Relaxed structures from a DFT study of F at the coincidence interface of Ru(0001) with Ti-terminated TiN(111)

They can include metastable forms and reference structures, such as a clean host or a free molecule. Learned potentials proposed many of the starting structures, and made any amorphous part.

A periodic cell (FN39Ru96Ti52), relaxed in r2SCAN with the first 42 atoms held:
188
Lattice="10.8172 0 0 -5.4086 9.368 0 5.4086 -3.1227 22.3658" pbc="T T T"
N 11.245 -1.65 18.346
N 12.058 1.209 18.323
N 4.123 1.935 18.346
N 9.988 3.342 18.346
N 8.332 -2.351 18.398
N 14.12 -0.964 18.357
N 6.186 -0.238 18.398
N 9.146 0.509 18.357
N 7.038 2.648 18.37
N 2.091 4.081 18.357
N 4.997 4.837 18.37
N 7.913 5.509 18.37
N 0.021 6.216 18.398
Ti 4.906 -1.505 19.528
Ti 7.875 -0.608 19.528
Ti 10.822 0.037 19.503
Ti 2.873 0.724 19.503
Ti 5.772 1.468 19.542
Ti 11.661 2.865 19.503
Ti 6.649 4.332 19.535
Ti 9.567 5.004 19.542
Ti 1.758 5.74 19.528
Ti 4.608 6.523 19.542
Ti 12.869 -2.195 19.551
Ti 8.705 2.208 19.551
Ti 3.782 3.613 19.551
Ru 5.323 3.512 21.736
Ru 8.022 3.593 21.736
Ru 6.603 5.89 21.736
Ru 10.685 -1.152 21.754
Ru 13.416 -1.059 21.762
Ru 3.972 1.2 21.754
Ru 6.758 1.179 21.762
Ru 9.415 1.167 21.762
Ru 12.058 1.209 21.77
Ru 2.526 3.518 21.762
Ru 10.7 3.578 21.754
Ru 3.865 5.813 21.762
Ru 9.325 6.002 21.762
Ru 8.022 -1.197 21.864
Ru 5.342 -1.083 21.864
Ru 1.175 5.907 21.864
Ru 5.278 0.407 1.528
Ru 7.975 0.438 1.527
Ru 3.952 2.764 1.548
Ru 6.638 2.767 1.516
Ru 9.356 2.783 1.549
Ru -0.083 5.108 1.528
Ru 2.613 5.132 1.526
Ru 5.298 5.125 1.517
Ru 8.009 5.106 1.518
Ru -1.459 7.428 1.527
Ru 1.239 7.456 1.499
Ru 3.934 7.483 1.528
Ru 6.637 7.453 1.548
Ru 2.59 0.4 1.579
Ru 10.681 0.445 1.58
Ru 1.266 2.784 1.579
Ru 3.955 -0.373 3.647
Ru 6.642 -0.357 3.641
Ru 9.327 -0.35 3.646
Ru 5.303 1.982 3.636
Ru 7.992 1.995 3.636
Ru -1.462 4.343 3.637
Ru 3.952 4.337 3.637
Ru 6.647 4.333 3.637
Ru 1.252 4.354 3.647
Ru -2.817 6.666 3.637
Ru -0.105 6.673 3.641
Ru 2.589 6.682 3.639
Ru 5.285 6.673 3.637
Ru 1.23 -0.364 3.659
Ru -0.12 2.005 3.659
Ru 2.607 1.989 3.658
Ru 2.594 0.418 5.763
Ru 5.306 0.429 5.807
Ru 7.988 0.443 5.807
Ru 10.689 0.435 5.763
Ru 1.247 2.784 5.762
Ru 3.969 2.773 5.798
Ru 6.65 2.782 5.812
Ru 9.338 2.796 5.798
Ru -0.117 5.126 5.806
Ru 2.605 5.119 5.806
Ru 5.301 5.108 5.813
Ru 7.989 5.114 5.812
Ru -1.471 7.443 5.807
Ru 3.935 7.449 5.807
Ru 6.634 7.434 5.798
Ru 1.239 7.457 5.81
Ru 12.031 -0.368 7.844
Ru 2.616 1.982 7.842
Ru 10.697 2.021 7.844
Ru 3.951 -0.366 7.891
Ru 9.333 -0.351 7.892
Ru 6.654 -0.346 7.934
Ru 5.318 1.986 7.929
Ru 8.014 2.016 7.927
Ru 3.954 4.308 7.926
Ru 1.247 4.351 7.89
Ru 9.344 4.359 7.929
Ru -0.122 6.682 7.932
Ru 2.588 6.667 7.933
Ru 5.275 6.658 7.93
Ru 7.969 6.679 7.928
Ru 6.647 4.334 7.963
Ru 2.642 0.357 9.852
Ru 10.607 0.424 9.856
Ru 1.275 2.859 9.853
Ru 5.28 0.352 10.076
Ru 8.018 0.451 10.074
Ru 3.947 2.658 10.073
Ru 6.68 2.776 10.095
Ru 9.447 2.839 10.075
Ru -0.04 5.145 10.076
Ru 2.594 5.086 10.075
Ru 5.277 5.081 10.093
Ru 7.977 5.147 10.094
Ru -1.496 7.468 10.075
Ru 1.237 7.458 10.055
Ru 3.877 7.508 10.077
Ru 6.542 7.508 10.075
F 1.243 1.208 11.601
Ti 5.023 -1.439 12.334
Ti 7.879 -0.743 12.334
Ti 10.745 -0.166 12.294
Ti 3.091 0.754 12.293
Ti 5.853 1.49 12.291
Ti 8.703 2.142 12.305
Ti 0.714 3.035 12.294
Ti 3.732 3.651 12.305
Ti 6.652 4.332 12.298
Ti 9.512 5.06 12.292
Ti 1.645 5.806 12.334
Ti 4.592 6.445 12.292
Ti 7.521 7.203 12.305
N 9.54 -1.232 13.507
N 12.51 -0.476 13.453
N 4.616 0.247 13.507
N 7.468 0.945 13.499
N 10.376 1.66 13.454
N 2.476 2.44 13.454
N 5.394 3.152 13.471
N 8.301 3.832 13.471
N 0.388 4.611 13.507
N 3.31 5.317 13.498
N 6.257 6.009 13.471
N -1.642 6.731 13.499
N 1.243 7.455 13.526
Ti 12.06 1.208 14.644
Ti 11.229 -1.686 14.684
Ti 3.332 -0.965 14.688
Ti 6.221 -0.233 14.691
Ti 9.132 0.485 14.689
Ti 4.163 1.938 14.684
Ti 7.053 2.643 14.681
Ti 9.967 3.374 14.684
Ti 2.078 4.106 14.688
Ti 4.987 4.826 14.682
Ti 7.91 5.525 14.681
Ti 0.001 6.24 14.691
Ti 2.913 6.986 14.692
N 12.899 -2.158 15.914
N 4.987 -1.435 15.945
N 7.896 -0.713 15.945
N 10.813 0.006 15.901
N 2.906 0.731 15.901
N 5.812 1.453 15.932
N 8.723 2.165 15.914
N 11.64 2.889 15.9
N 3.737 3.619 15.914
N 6.65 4.331 15.921
N 9.562 5.045 15.932
N 1.659 5.774 15.945
N 4.577 6.496 15.932
Ti 6.65 -1.914 17.201
Ti 9.566 -1.187 17.172
Ti 12.484 -0.469 17.154
Ti 4.561 0.248 17.172
Ti 7.47 0.971 17.166
Ti 10.393 1.679 17.154
Ti 2.482 2.417 17.154
Ti 5.385 3.139 17.16
Ti 8.315 3.831 17.159
Ti 0.412 4.565 17.173
Ti 3.33 5.301 17.167
Ti 6.251 6.024 17.16
Ti 9.15 6.721 17.167

A periodic cell (FN39Ru96Ti52), relaxed in r2SCAN with the first 42 atoms held:
188
Lattice="10.8172 0 0 -5.4086 9.368 0 5.4086 -3.1227 22.3658" pbc="T T T"
N 11.245 -1.65 18.346
N 12.058 1.209 18.323
N 4.123 1.935 18.346
N 9.988 3.342 18.346
N 8.332 -2.351 18.398
N 14.12 -0.964 18.357
N 6.186 -0.238 18.398
N 9.146 0.509 18.357
N 7.038 2.648 18.37
N 2.091 4.081 18.357
N 4.997 4.837 18.37
N 7.913 5.509 18.37
N 0.021 6.216 18.398
Ti 4.906 -1.505 19.528
Ti 7.875 -0.608 19.528
Ti 10.822 0.037 19.503
Ti 2.873 0.724 19.503
Ti 5.772 1.468 19.542
Ti 11.661 2.865 19.503
Ti 6.649 4.332 19.535
Ti 9.567 5.004 19.542
Ti 1.758 5.74 19.528
Ti 4.608 6.523 19.542
Ti 12.869 -2.195 19.551
Ti 8.705 2.208 19.551
Ti 3.782 3.613 19.551
Ru 5.323 3.512 21.736
Ru 8.022 3.593 21.736
Ru 6.603 5.89 21.736
Ru 10.685 -1.152 21.754
Ru 13.416 -1.059 21.762
Ru 3.972 1.2 21.754
Ru 6.758 1.179 21.762
Ru 9.415 1.167 21.762
Ru 12.058 1.209 21.77
Ru 2.526 3.518 21.762
Ru 10.7 3.578 21.754
Ru 3.865 5.813 21.762
Ru 9.325 6.002 21.762
Ru 8.022 -1.197 21.864
Ru 5.342 -1.083 21.864
Ru 1.175 5.907 21.864
Ru 5.295 0.412 1.531
Ru 7.991 0.443 1.527
Ru 3.966 2.766 1.545
Ru 6.653 2.771 1.517
Ru 9.372 2.787 1.546
Ru -0.068 5.111 1.527
Ru 2.627 5.136 1.524
Ru 5.312 5.129 1.518
Ru 8.025 5.109 1.519
Ru -1.442 7.431 1.526
Ru 1.255 7.459 1.5
Ru 3.95 7.487 1.527
Ru 6.651 7.457 1.546
Ru 2.604 0.405 1.579
Ru 10.698 0.451 1.582
Ru 1.281 2.786 1.58
Ru 3.983 -0.363 3.641
Ru 6.674 -0.35 3.632
Ru 9.36 -0.34 3.647
Ru 5.332 1.99 3.636
Ru 8.023 2.002 3.638
Ru -1.432 4.348 3.636
Ru 3.979 4.344 3.637
Ru 6.677 4.339 3.637
Ru 1.282 4.356 3.647
Ru -2.79 6.671 3.634
Ru -0.072 6.678 3.639
Ru 2.621 6.689 3.639
Ru 5.311 6.681 3.64
Ru 1.255 -0.352 3.661
Ru -0.088 2.011 3.663
Ru 2.633 1.998 3.662
Ru 2.635 0.433 5.764
Ru 5.359 0.444 5.797
Ru 8.042 0.456 5.81
Ru 10.735 0.451 5.785
Ru 1.287 2.796 5.784
Ru 4.009 2.784 5.797
Ru 6.701 2.79 5.81
Ru 9.386 2.802 5.808
Ru -0.07 5.123 5.806
Ru 2.646 5.125 5.807
Ru 5.34 5.118 5.811
Ru 8.037 5.122 5.808
Ru -1.427 7.452 5.784
Ru 1.29 7.47 5.797
Ru 3.982 7.467 5.814
Ru 6.676 7.451 5.784
Ru 4.015 -0.343 7.849
Ru 12.083 -0.352 7.854
Ru 6.726 -0.333 7.922
Ru 9.409 -0.315 7.917
Ru 2.668 2 7.858
Ru 5.377 2.003 7.916
Ru 8.073 2.027 7.937
Ru 10.761 2.036 7.888
Ru 4.006 4.322 7.924
Ru 1.304 4.351 7.911
Ru 9.396 4.374 7.932
Ru -0.043 6.681 7.909
Ru 2.647 6.681 7.927
Ru 5.334 6.668 7.917
Ru 8.014 6.69 7.905
Ru 6.7 4.348 7.953
Ru 2.641 0.477 9.839
Ru -1.334 7.433 9.892
Ru 5.375 0.387 10.027
Ru 10.794 0.513 9.989
Ru 1.383 2.781 9.98
Ru 6.557 7.497 10.031
Ru 8.097 0.467 10.08
Ru 4.033 2.684 10.066
Ru 6.752 2.799 10.097
Ru 9.486 2.869 10.075
Ru 2.658 5.125 10.069
Ru 5.33 5.101 10.097
Ru 0.009 5.169 10.071
Ru 8.023 5.186 10.101
Ru 1.308 7.462 10.052
Ru 3.95 7.52 10.054
F 3.268 -0.959 11.678
Ti 5.098 -1.442 12.314
Ti 7.867 -0.738 12.327
Ti 10.789 -0.11 12.328
Ti 2.923 0.917 12.292
Ti 5.811 1.476 12.289
Ti 8.677 2.134 12.291
Ti 0.69 2.912 12.309
Ti 3.706 3.665 12.292
Ti 6.622 4.288 12.313
Ti 9.497 5.035 12.298
Ti 1.615 5.782 12.337
Ti 4.555 6.442 12.292
Ti 7.389 7.053 12.326
N 9.529 -1.229 13.496
N 12.466 -0.48 13.467
N 4.556 0.267 13.484
N 7.443 0.943 13.491
N 10.347 1.64 13.451
N 2.427 2.472 13.466
N 5.359 3.144 13.477
N 8.282 3.812 13.473
N 0.373 4.574 13.488
N 3.284 5.311 13.506
N 6.197 5.973 13.509
N -1.667 6.715 13.486
N 1.24 7.442 13.53
Ti 11.195 -1.686 14.705
Ti 3.297 -0.958 14.669
Ti 6.21 -0.238 14.694
Ti 9.119 0.481 14.674
Ti 12.02 1.21 14.661
Ti 4.127 1.951 14.684
Ti 7.034 2.63 14.683
Ti 9.949 3.357 14.677
Ti 2.049 4.084 14.676
Ti 4.965 4.825 14.688
Ti 7.889 5.499 14.696
Ti -0.019 6.236 14.694
Ti 2.878 6.98 14.687
N 12.886 -2.165 15.915
N 4.972 -1.441 15.933
N 7.879 -0.714 15.942
N 10.799 0.002 15.905
N 2.89 0.729 15.9
N 5.792 1.447 15.924
N 8.707 2.157 15.918
N 11.623 2.886 15.909
N 3.716 3.617 15.925
N 6.634 4.321 15.929
N 9.551 5.037 15.926
N 1.645 5.775 15.945
N 4.559 6.492 15.937
Ti 6.641 -1.914 17.202
Ti 9.556 -1.189 17.172
Ti 12.481 -0.472 17.156
Ti 4.556 0.244 17.168
Ti 7.461 0.968 17.169
Ti 10.385 1.676 17.155
Ti 2.475 2.413 17.158
Ti 5.379 3.135 17.161
Ti 8.31 3.831 17.16
Ti 0.406 4.567 17.171
Ti 3.323 5.3 17.167
Ti 6.246 6.02 17.163
Ti 9.143 6.722 17.163

A periodic cell (FN39Ru96Ti52), relaxed in r2SCAN with the first 42 atoms held:
188
Lattice="10.8172 0 0 -5.4086 9.368 0 5.4086 -3.1227 22.3658" pbc="T T T"
N 11.245 -1.65 18.346
N 12.058 1.209 18.323
N 4.123 1.935 18.346
N 9.988 3.342 18.346
N 8.332 -2.351 18.398
N 14.12 -0.964 18.357
N 6.186 -0.238 18.398
N 9.146 0.509 18.357
N 7.038 2.648 18.37
N 2.091 4.081 18.357
N 4.997 4.837 18.37
N 7.913 5.509 18.37
N 0.021 6.216 18.398
Ti 4.906 -1.505 19.528
Ti 7.875 -0.608 19.528
Ti 10.822 0.037 19.503
Ti 2.873 0.724 19.503
Ti 5.772 1.468 19.542
Ti 11.661 2.865 19.503
Ti 6.649 4.332 19.535
Ti 9.567 5.004 19.542
Ti 1.758 5.74 19.528
Ti 4.608 6.523 19.542
Ti 12.869 -2.195 19.551
Ti 8.705 2.208 19.551
Ti 3.782 3.613 19.551
Ru 5.323 3.512 21.736
Ru 8.022 3.593 21.736
Ru 6.603 5.89 21.736
Ru 10.685 -1.152 21.754
Ru 13.416 -1.059 21.762
Ru 3.972 1.2 21.754
Ru 6.758 1.179 21.762
Ru 9.415 1.167 21.762
Ru 12.058 1.209 21.77
Ru 2.526 3.518 21.762
Ru 10.7 3.578 21.754
Ru 3.865 5.813 21.762
Ru 9.325 6.002 21.762
Ru 8.022 -1.197 21.864
Ru 5.342 -1.083 21.864
Ru 1.175 5.907 21.864
Ru 5.283 0.419 1.525
Ru 7.981 0.45 1.527
Ru 3.956 2.775 1.543
Ru 6.644 2.779 1.519
Ru 9.363 2.796 1.545
Ru -0.08 5.121 1.525
Ru 2.617 5.146 1.525
Ru 5.303 5.138 1.517
Ru 8.016 5.118 1.516
Ru -1.454 7.44 1.528
Ru 1.245 7.468 1.498
Ru 3.94 7.497 1.526
Ru 6.643 7.465 1.546
Ru 2.594 0.412 1.58
Ru 10.688 0.459 1.581
Ru 1.269 2.796 1.58
Ru 3.962 -0.352 3.641
Ru 6.654 -0.336 3.638
Ru 9.341 -0.325 3.647
Ru 5.314 2.002 3.633
Ru 8.006 2.017 3.634
Ru -1.45 4.366 3.64
Ru 1.26 4.375 3.638
Ru 3.96 4.364 3.632
Ru 6.659 4.357 3.629
Ru -2.807 6.69 3.639
Ru -0.096 6.697 3.636
Ru 2.599 6.708 3.638
Ru 5.295 6.701 3.639
Ru 1.236 -0.339 3.664
Ru -0.109 2.026 3.662
Ru 2.611 2.011 3.659
Ru 2.607 0.45 5.767
Ru 5.316 0.455 5.788
Ru 8.013 0.475 5.812
Ru 10.705 0.47 5.788
Ru 1.25 2.826 5.772
Ru 3.978 2.809 5.776
Ru 6.678 2.82 5.798
Ru 9.36 2.83 5.805
Ru 5.322 5.146 5.794
Ru -0.103 5.159 5.809
Ru 2.608 5.156 5.792
Ru 8.008 5.15 5.809
Ru -1.458 7.481 5.809
Ru 1.253 7.489 5.81
Ru 3.954 7.492 5.811
Ru 6.65 7.476 5.805
Ru 2.598 2.017 7.823
Ru 3.951 -0.316 7.89
Ru 6.686 -0.303 7.919
Ru 9.37 -0.296 7.917
Ru 12.052 -0.312 7.868
Ru 5.366 2.014 7.873
Ru 8.039 2.052 7.922
Ru 10.726 2.068 7.872
Ru 1.26 4.39 7.902
Ru 3.97 4.404 7.879
Ru 9.364 4.406 7.934
Ru -0.112 6.729 7.939
Ru 2.611 6.71 7.925
Ru 5.297 6.701 7.925
Ru 7.99 6.726 7.931
Ru 6.668 4.375 7.95
Ru 3.966 2.809 9.795
Ru 2.538 0.452 9.926
Ru 5.378 0.39 9.973
Ru 10.719 0.555 9.979
Ru 1.334 2.822 9.957
Ru 1.265 7.507 10.05
Ru 8.03 0.484 10.095
Ru 6.716 2.806 10.088
Ru 9.443 2.901 10.074
Ru 2.623 5.146 10.064
Ru 5.295 5.113 10.09
Ru -0.031 5.203 10.073
Ru 7.991 5.204 10.091
Ru 3.908 7.545 10.064
Ru 6.559 7.544 10.071
Ru -1.49 7.551 10.087
F 4.151 1.996 11.702
Ti 5.011 -1.448 12.33
Ti 7.891 -0.766 12.341
Ti 10.801 -0.125 12.309
Ti 5.97 1.412 12.304
Ti 8.716 2.128 12.296
Ti 0.73 2.884 12.313
Ti 3.656 3.791 12.294
Ti 6.634 4.291 12.308
Ti 9.516 5.025 12.283
Ti 1.612 5.785 12.332
Ti 4.592 6.455 12.287
Ti 7.511 7.139 12.304
Ti 2.853 0.636 12.365
N 9.553 -1.232 13.502
N 12.47 -0.536 13.476
N 4.578 0.235 13.486
N 7.496 0.921 13.522
N 10.374 1.622 13.457
N 2.445 2.409 13.462
N 5.391 3.141 13.492
N 8.303 3.808 13.47
N 0.382 4.558 13.48
N 3.299 5.329 13.515
N 6.248 5.99 13.477
N -1.647 6.7 13.492
N 1.239 7.438 13.522
Ti 11.238 -1.687 14.682
Ti 3.322 -0.99 14.69
Ti 6.222 -0.263 14.704
Ti 9.133 0.468 14.679
Ti 12.035 1.186 14.668
Ti 4.148 1.929 14.681
Ti 7.064 2.63 14.7
Ti 9.968 3.348 14.678
Ti 2.053 4.08 14.682
Ti 4.988 4.824 14.7
Ti 7.91 5.501 14.681
Ti -0.006 6.228 14.686
Ti 2.903 6.956 14.69
N 12.897 -2.177 15.924
N 4.983 -1.45 15.94
N 7.891 -0.721 15.947
N 10.81 -0.01 15.916
N 2.9 0.717 15.904
N 5.805 1.442 15.926
N 8.723 2.153 15.922
N 11.636 2.878 15.905
N 3.73 3.612 15.913
N 6.648 4.319 15.921
N 9.562 5.03 15.928
N 1.654 5.766 15.944
N 4.57 6.488 15.937
Ti 6.647 -1.917 17.201
Ti 9.563 -1.195 17.172
Ti 12.485 -0.476 17.161
Ti 4.56 0.244 17.171
Ti 7.466 0.969 17.169
Ti 10.389 1.673 17.155
Ti 2.482 2.413 17.157
Ti 5.383 3.132 17.162
Ti 8.312 3.828 17.162
Ti 0.412 4.562 17.171
Ti 3.325 5.292 17.169
Ti 6.247 6.016 17.16
Ti 9.151 6.717 17.164

A periodic cell (FN39Ru96Ti52), relaxed in r2SCAN with the first 42 atoms held:
188
Lattice="10.8172 0 0 -5.4086 9.368 0 5.4086 -3.1227 22.3658" pbc="T T T"
N 11.245 -1.65 18.346
N 12.058 1.209 18.323
N 4.123 1.935 18.346
N 9.988 3.342 18.346
N 8.332 -2.351 18.398
N 14.12 -0.964 18.357
N 6.186 -0.238 18.398
N 9.146 0.509 18.357
N 7.038 2.648 18.37
N 2.091 4.081 18.357
N 4.997 4.837 18.37
N 7.913 5.509 18.37
N 0.021 6.216 18.398
Ti 4.906 -1.505 19.528
Ti 7.875 -0.608 19.528
Ti 10.822 0.037 19.503
Ti 2.873 0.724 19.503
Ti 5.772 1.468 19.542
Ti 11.661 2.865 19.503
Ti 6.649 4.332 19.535
Ti 9.567 5.004 19.542
Ti 1.758 5.74 19.528
Ti 4.608 6.523 19.542
Ti 12.869 -2.195 19.551
Ti 8.705 2.208 19.551
Ti 3.782 3.613 19.551
Ru 5.323 3.512 21.736
Ru 8.022 3.593 21.736
Ru 6.603 5.89 21.736
Ru 10.685 -1.152 21.754
Ru 13.416 -1.059 21.762
Ru 3.972 1.2 21.754
Ru 6.758 1.179 21.762
Ru 9.415 1.167 21.762
Ru 12.058 1.209 21.77
Ru 2.526 3.518 21.762
Ru 10.7 3.578 21.754
Ru 3.865 5.813 21.762
Ru 9.325 6.002 21.762
Ru 8.022 -1.197 21.864
Ru 5.342 -1.083 21.864
Ru 1.175 5.907 21.864
Ru 5.279 0.404 1.527
Ru 7.977 0.434 1.524
Ru 3.952 2.76 1.543
Ru 6.64 2.764 1.513
Ru 9.359 2.78 1.545
Ru -0.08 5.106 1.525
Ru 2.613 5.13 1.524
Ru 5.3 5.123 1.517
Ru 8.012 5.104 1.516
Ru -1.456 7.425 1.524
Ru 1.241 7.451 1.498
Ru 3.937 7.48 1.526
Ru 6.638 7.451 1.544
Ru 2.591 0.398 1.577
Ru 10.685 0.444 1.578
Ru 1.268 2.781 1.579
Ru 3.953 -0.378 3.643
Ru 6.646 -0.366 3.629
Ru 9.336 -0.355 3.642
Ru 5.304 1.974 3.633
Ru 7.998 1.988 3.632
Ru -1.454 4.34 3.63
Ru 1.256 4.346 3.645
Ru 3.951 4.333 3.627
Ru 6.651 4.33 3.629
Ru -2.812 6.666 3.635
Ru -0.101 6.668 3.64
Ru 2.592 6.677 3.636
Ru 5.287 6.673 3.636
Ru 1.234 -0.364 3.664
Ru -0.11 1.998 3.66
Ru 2.606 1.98 3.661
Ru 2.597 0.41 5.781
Ru 5.307 0.41 5.796
Ru 7.997 0.421 5.793
Ru 10.699 0.427 5.781
Ru 1.256 2.775 5.782
Ru 3.96 2.77 5.787
Ru 6.656 2.772 5.785
Ru 9.357 2.794 5.785
Ru -0.108 5.114 5.809
Ru 2.606 5.108 5.804
Ru 5.293 5.104 5.794
Ru 8.005 5.112 5.792
Ru -1.466 7.441 5.807
Ru 1.246 7.448 5.809
Ru 3.942 7.446 5.808
Ru 6.639 7.435 5.796
Ru 3.951 -0.368 7.901
Ru 6.659 -0.355 7.929
Ru 12.038 -0.371 7.88
Ru 9.355 -0.349 7.895
Ru 5.277 1.945 7.87
Ru 2.624 1.963 7.864
Ru 8.064 1.978 7.865
Ru 10.714 2.011 7.86
Ru 1.257 4.326 7.908
Ru 3.958 4.3 7.919
Ru 6.652 4.382 7.893
Ru 9.352 4.353 7.92
Ru 5.283 6.645 7.914
Ru -0.115 6.672 7.933
Ru 2.598 6.653 7.935
Ru 7.974 6.673 7.914
Ru 6.676 2.761 9.763
Ru 2.558 0.371 9.964
Ru 8.054 0.424 10.033
Ru 10.685 0.493 9.966
Ru 1.314 2.745 9.954
Ru 1.246 7.443 10.048
Ru 5.29 0.34 10.108
Ru 3.989 2.657 10.063
Ru 9.467 2.831 10.063
Ru -0.041 5.136 10.064
Ru 2.602 5.078 10.075
Ru 5.287 5.059 10.103
Ru 7.974 5.153 10.083
Ru -1.492 7.444 10.066
Ru 3.891 7.482 10.059
Ru 6.547 7.47 10.067
F 7.014 2.676 11.74
Ti 5.014 -1.449 12.328
Ti 7.875 -0.73 12.324
Ti 10.837 -0.108 12.305
Ti 2.966 0.793 12.313
Ti 5.712 1.36 12.34
Ti 8.828 2.075 12.317
Ti 0.749 2.932 12.305
Ti 3.744 3.656 12.303
Ti 6.612 4.504 12.333
Ti 9.508 5.036 12.291
Ti 1.637 5.797 12.331
Ti 4.567 6.479 12.289
Ti 7.538 7.219 12.299
N 2.463 2.445 13.448
N 9.557 -1.209 13.486
N 12.515 -0.465 13.455
N 4.555 0.229 13.523
N 7.458 0.94 13.514
N 10.42 1.641 13.462
N 5.369 3.163 13.502
N 8.312 3.831 13.499
N 0.394 4.583 13.482
N 3.305 5.325 13.494
N 6.249 6.06 13.498
N -1.643 6.725 13.5
N 1.24 7.45 13.514
Ti 12.052 1.209 14.644
Ti 11.239 -1.678 14.68
Ti 3.332 -0.949 14.675
Ti 6.226 -0.254 14.704
Ti 9.15 0.47 14.688
Ti 4.127 1.949 14.704
Ti 7.05 2.649 14.695
Ti 9.986 3.373 14.693
Ti 2.071 4.099 14.669
Ti 4.967 4.843 14.701
Ti 7.923 5.542 14.708
Ti 0.002 6.24 14.686
Ti 2.903 6.988 14.685
N 12.897 -2.155 15.926
N 4.984 -1.444 15.947
N 7.892 -0.712 15.942
N 10.814 0.011 15.912
N 2.904 0.729 15.913
N 5.804 1.451 15.929
N 8.723 2.162 15.916
N 11.644 2.889 15.908
N 3.732 3.626 15.919
N 6.647 4.336 15.923
N 9.567 5.04 15.93
N 1.659 5.776 15.94
N 4.573 6.509 15.935
Ti 6.651 -1.913 17.203
Ti 9.563 -1.187 17.169
Ti 12.484 -0.47 17.155
Ti 4.565 0.247 17.176
Ti 7.469 0.972 17.167
Ti 10.388 1.682 17.158
Ti 2.479 2.419 17.156
Ti 5.387 3.14 17.165
Ti 8.314 3.831 17.162
Ti 0.411 4.569 17.172
Ti 3.327 5.301 17.165
Ti 6.247 6.02 17.163
Ti 9.15 6.721 17.166
